Relaxed crystal structures

SiS2 (Ibam), relaxed in HSE06+D3:
{"group": "Ibam", "cell": {"a": 5.323, "b": 9.516, "c": 5.497}, "sites": [["Si", "4a", 0, 0, 0.25], ["S", "8j", 0.2175, 0.1189, 0]]}

BeCl2 (Ibam), relaxed in HSE06+D3:
{"group": "Ibam", "cell": {"a": 5.161, "b": 9.727, "c": 5.175}, "sites": [["Be", "4a", 0, 0, 0.25], ["Cl", "8j", 0.2115, 0.1125, 0]]}

GeS2 (Ibam), relaxed in HSE06+D3:
{"group": "Ibam", "cell": {"a": 5.603, "b": 9.093, "c": 5.822}, "sites": [["Ge", "4a", 0, 0, 0.25], ["S", "8j", 0.219, 0.1252, 0]]}

BeBr2 (Ibam), relaxed in HSE06+D3:
{"group": "Ibam", "cell": {"a": 5.464, "b": 10.37, "c": 5.479}, "sites": [["Be", "4a", 0, 0, 0.25], ["Br", "8j", 0.2181, 0.1153, 0]]}

BeI2 (Ibam), relaxed in HSE06+D3:
{"group": "Ibam", "cell": {"a": 5.817, "b": 11.133, "c": 5.92}, "sites": [["Be", "4a", 0, 0, 0.25], ["I", "8j", 0.2288, 0.1198, 0]]}

BeH2 (Ibam), relaxed in HSE06+D3:
{"group": "Ibam", "cell": {"a": 4.107, "b": 6.985, "c": 3.89}, "sites": [["Be", "4a", 0, 0, 0.25], ["H", "8j", 0.1867, 0.109, 0]]}

SiSe2 (Ibam), relaxed in HSE06+D3:
{"group": "Ibam", "cell": {"a": 5.711, "b": 9.527, "c": 5.791}, "sites": [["Si", "4a", 0, 0, 0.25], ["Se", "8j", 0.2242, 0.1251, 0]]}

ZnCl2 (Ibam), relaxed in r2SCAN+rVV10:
{"group": "Ibam", "cell": {"a": 5.936, "b": 8.314, "c": 6.12}, "sites": [["Zn", "4a", 0, 0, 0.25], ["Cl", "8j", 0.2188, 0.1317, 0]]}

ZnI2 (Ibam), relaxed in HSE06+D3:
{"group": "Ibam", "cell": {"a": 5.78, "b": 11.497, "c": 6.466}, "sites": [["Zn", "4a", 0, 0, 0.25], ["I", "8j", 0.2505, 0.1278, 0]]}
